Relaxed surfaces of CaSr2As4 (Fdd2)

Miller indices refer to the conventional cell with roughly a = 14.6 Å, b = 17.6 Å, c = 5.9 Å. A slab's termination, or an adsorbate's site, needn't be the most stable one. Unless it was free, the lattice is the bulk crystal's, which may come from another functional.

A (010) slab (8 As, 2 Ca and 4 Sr atoms), relaxed in r2SCAN+rVV10 with the first 7 atoms held:
14
Lattice="5.7966 0 0 -2.8983 7.3928 0 0 0 22.7216" pbc="T T F"
As 1.628 2.379 6.478
Sr -1.309 3.532 6.478
As 2.939 6.146 7.662
As 0.072 1.203 7.971
Ca 2.916 0.163 8.128
As -1.227 5.055 9.223
Sr 1.66 3.701 9.349
Sr 0.219 0.017 10.874
As 3.124 1.366 11.004
Ca -1.422 3.86 12.103
As 1.527 4.91 12.251
As 1.491 2.462 12.564
As 3.092 6.08 13.741
Sr 0.155 7.251 13.744
